Relaxed point defects in ZrGe2 (Cmcm)

Each is one defect in a periodic cell, named by the atoms that it adds and removes. Nearby atoms may have rearranged, and its site needn't be the most stable one. Unless it was free, the lattice is the bulk crystal's, which may come from another functional.

One interstitial N atom (Ge48NZr24), relaxed in r2SCAN with the lattice free:
73
Lattice="-11.5044 0 0 -5.7522 7.6488 7.5377 23.0087 0 -15.0754" pbc="T T T"
Ge 13.423 0.845 -12.322
Ge 9.543 0.839 -12.227
Ge 17.304 0.839 -12.227
Zr 11.519 1.6 -10.401
Zr 15.327 1.6 -10.401
Ge 9.584 3.796 -10.361
Ge 13.423 3.784 -10.369
Ge 17.263 3.796 -10.361
Zr 7.671 1.604 -10.343
Ge 5.746 0.855 -8.483
Ge 9.595 0.855 -8.483
Ge 13.423 0.853 -8.501
Ge 7.671 3.802 -8.47
Ge 11.508 3.793 -8.491
Ge 15.338 3.793 -8.491
Zr 9.593 5.974 -8.484
Zr 13.423 5.968 -8.491
Zr 17.254 5.974 -8.484
Zr 0.005 1.6 -6.597
Zr 3.832 1.6 -6.597
Zr 7.671 1.6 -6.597
Ge 1.919 3.789 -6.597
Ge 5.742 3.785 -6.597
Ge 9.6 3.785 -6.597
Ge 7.671 6.691 -6.597
Ge 3.818 6.763 -6.597
Ge 11.524 6.763 -6.597
Ge -1.909 0.855 -4.711
Ge 1.919 0.853 -4.693
Ge 5.746 0.855 -4.711
Ge 0.004 3.793 -4.703
Ge 3.834 3.793 -4.703
Ge 7.671 3.802 -4.724
Zr 1.919 5.968 -4.703
Zr 5.749 5.974 -4.71
Zr 9.593 5.974 -4.71
Zr -3.833 1.604 -2.851
Zr 0.015 1.6 -2.793
Zr 3.823 1.6 -2.793
Ge -1.921 3.796 -2.833
Ge 1.919 3.784 -2.825
Ge 5.758 3.796 -2.833
Ge -0.004 6.734 -2.828
Ge 3.841 6.734 -2.828
Ge 7.671 6.733 -2.824
Ge -5.705 0.839 -0.967
Ge -1.962 0.839 -0.967
Ge -3.833 3.818 -0.952
Ge -0.059 3.834 -0.964
Ge 3.896 3.834 -0.964
Zr 1.919 5.999 -0.958
Ge 1.919 0.845 -0.871
Zr -1.933 6.012 -0.946
Zr 5.771 6.012 -0.946
Zr -11.667 1.626 0.941
Zr -7.504 1.626 0.941
Zr -3.833 1.633 0.941
N -9.586 2.121 0.941
Ge -5.723 3.835 0.941
Ge -1.944 3.835 0.941
Ge -9.586 3.982 0.941
Ge -7.665 6.765 0.941
Ge -3.833 6.778 0.941
Ge -0.002 6.765 0.941
Ge -11.563 3.834 2.846
Ge -7.608 3.834 2.846
Ge -3.833 3.818 2.833
Zr -9.586 5.999 2.84
Zr -5.734 6.012 2.827
Zr -1.933 6.012 2.827
Ge -11.508 6.734 4.71
Ge -7.663 6.734 4.71
Ge -3.833 6.732 4.706
